Relaxed surfaces of PdMo13S26 (P-1)

Miller indices refer to the conventional cell with roughly a = 11.2 Å, b = 11.2 Å, c = 12.6 Å, alpha = 90.0°, beta = 90.0°, gamma = 120.0°. A slab's termination, or an adsorbate's site, needn't be the most stable one. Unless it was free, the lattice is the bulk crystal's, which may come from another functional.

A (001) slab (26 Mo, 2 Pd and 52 S atoms), relaxed in r2SCAN+rVV10:
80
Lattice="11.4718 0 0 -5.7359 9.9348 0 0 0 24.4404" pbc="T T F"
S 3.319 0.124 7.291
S 0.211 0.856 7.34
S 8.592 1.653 7.291
S 5.515 2.42 7.301
S 2.432 3.191 7.288
S -0.667 3.956 7.287
S 7.724 4.708 7.297
S 4.634 5.473 7.299
S 1.54 6.238 7.296
S -1.541 7.009 7.299
S 6.822 7.781 7.343
S 3.771 8.534 7.343
S 0.66 9.298 7.3
Mo 2.009 1.413 8.838
Mo -1.122 2.186 8.837
Mo 1.098 4.453 8.847
Mo 5.074 0.639 8.855
Mo 7.279 2.927 8.854
Mo 4.193 3.695 8.854
Mo -1.984 5.227 8.852
Mo 6.402 5.963 8.855
Mo 3.297 6.728 8.855
Mo 0.223 7.514 8.856
Mo -2.849 8.281 8.855
Mo 5.511 9.026 8.926
Mo 2.41 9.814 8.856
S 3.312 0.138 10.408
S 0.243 0.99 10.4
S 8.603 1.662 10.407
S 5.515 2.423 10.412
S 2.432 3.189 10.404
S -0.668 3.955 10.404
S 7.729 4.697 10.413
S 4.633 5.471 10.412
S 1.531 6.223 10.411
S -1.529 7.005 10.414
S 6.933 7.672 10.448
S 3.621 8.487 10.448
S 0.648 9.303 10.416
Pd 5.483 8.916 11.759
Pd 0.355 1.439 12.681
S 8.262 0.283 14.033
S 5.19 1.052 14.025
S 2.217 1.868 13.992
S -1.095 2.683 13.992
S 7.368 3.35 14.026
S 4.307 4.132 14.029
S 1.205 4.884 14.028
S -1.891 5.658 14.028
S 6.506 6.401 14.036
S 3.407 7.167 14.036
S 0.323 7.933 14.028
S -2.765 8.694 14.033
S 5.595 9.366 14.04
Mo 0.328 1.33 15.514
Mo 3.428 0.542 15.584
Mo 8.687 2.074 15.585
Mo 5.615 2.842 15.584
Mo 2.542 3.627 15.586
Mo -0.563 4.392 15.585
Mo 7.823 5.129 15.588
Mo 4.74 5.903 15.593
Mo 1.646 6.66 15.587
Mo -1.441 7.429 15.587
Mo -4.512 8.169 15.603
Mo 3.829 8.942 15.602
Mo 0.765 9.717 15.585
S 8.256 0.296 17.149
S 5.178 1.057 17.14
S 2.067 1.822 17.097
S -0.984 2.574 17.097
S 7.379 3.346 17.142
S 4.299 4.117 17.145
S 1.204 4.882 17.142
S -1.886 5.647 17.143
S 0.324 7.935 17.139
S -2.754 8.703 17.15
S 5.627 9.499 17.101
S 6.505 6.399 17.154
S 3.406 7.165 17.153
